Relaxed point defects in Y2ThNi2 (Pnnm)

Each is one defect in a periodic cell, named by the atoms that it adds and removes. Nearby atoms may have rearranged, and its site needn't be the most stable one. Unless it was free, the lattice is the bulk crystal's, which may come from another functional.

One interstitial H atom (HNi16Th8Y16, net moment 4.9 μB), relaxed in r2SCAN with the lattice free:
41
Lattice="0 0 -7.2822 0.014 -9.9171 0 -12.9532 0.0186 10.9233" pbc="T T T"
Y -1.336 -8.633 -5.471
Ni -0.299 -3.619 -5.466
Ni -3.449 -8.78 -3.648
Th -1.773 -5.421 -3.648
Y -1.724 -1.85 -3.648
Y -1.336 -8.633 -1.824
Y -4.718 -6.878 -1.833
Ni -3.002 -3.692 -1.803
Ni -0.299 -3.619 -1.829
Th -4.724 -0.51 -1.825
Ni -3.458 -8.729 -0.006
Ni -6.166 -8.602 -0.006
Y -7.838 -6.199 -0.007
Th -1.779 -5.414 -0.007
H -7.405 -4.101 -0.007
Y -5.18 -3.739 -0.007
Y -1.725 -1.857 -0.007
Ni -6.766 -1.221 -0.007
Th -8.201 -9.481 1.822
Y -4.718 -6.878 1.82
Ni -9.936 -6.013 1.826
Ni -3.002 -3.692 1.79
Y -8.189 -3.103 1.775
Th -4.724 -0.51 1.812
Ni -6.153 -8.687 3.635
Y -11.164 -7.972 3.635
Y -7.826 -6.29 3.635
Th -11.26 -4.43 3.635
Y -5.066 -3.75 3.635
Ni -6.768 -1.382 3.635
Ni -9.476 -1.316 3.635
Th -8.201 -9.481 5.448
Ni -9.936 -6.013 5.443
Ni -12.654 -6.206 5.46
Y -8.189 -3.103 5.494
Y -11.577 -1.194 5.453
Y -11.166 -7.977 7.276
Th -11.274 -4.441 7.276
Ni -9.477 -1.205 7.276
Ni -12.654 -6.206 9.091
Y -11.577 -1.194 9.099
